Relaxed crystal structures

Sc (Fm-3m), no spin, relaxed in r2SCAN:
{"group": "Fm-3m", "cell": {"a": 4.648}, "sites": [["Sc", "4a", 0, 0, 0]]}

Sc2Tc (I4/mmm), relaxed in PBEsol:
{"group": "I4/mmm", "cell": {"a": 3.255, "c": 10.984}, "sites": [["Sc", "4e", 0, 0, 0.3647], ["Tc", "2a", 0, 0, 0]]}

Sc3MgPt2 (Pmc21), relaxed in r2SCAN:
{"group": "Pmc2_1", "cell": {"a": 4.419, "b": 8.146, "c": 6.674}, "sites": [["Sc", "2a", 0, 0.0751, 0], ["Sc", "2a", 0, 0.3269, 0.3621], ["Sc", "2b", 0.5, 0.1824, 0.6706], ["Mg", "2b", 0.5, 0.4232, 0.0432], ["Pt", "2a", 0, 0.3492, 0.7657], ["Pt", "2b", 0.5, 0.1336, 0.2755]]}

Sc3MgPt2 (Fd-3m), relaxed in r2SCAN:
{"group": "Fd-3m", "origin": 2, "cell": {"a": 12.233}, "sites": [["Sc", "48f", 0.4345, 0.125, 0.125], ["Mg", "16c", 0, 0, 0], ["Pt", "32e", 0.2169, 0.2169, 0.2169]]}

Sc9Al3N2 (P4/mmm), relaxed in r2SCAN:
{"group": "P4/mmm", "cell": {"a": 4.413, "c": 13.29}, "sites": [["Sc", "1c", 0.5, 0.5, 0], ["Sc", "2h", 0.5, 0.5, 0.3303], ["Sc", "4i", 0, 0.5, 0.1656], ["Sc", "2e", 0, 0.5, 0.5], ["Al", "1a", 0, 0, 0], ["Al", "2g", 0, 0, 0.3327], ["N", "2h", 0.5, 0.5, 0.1655]]}
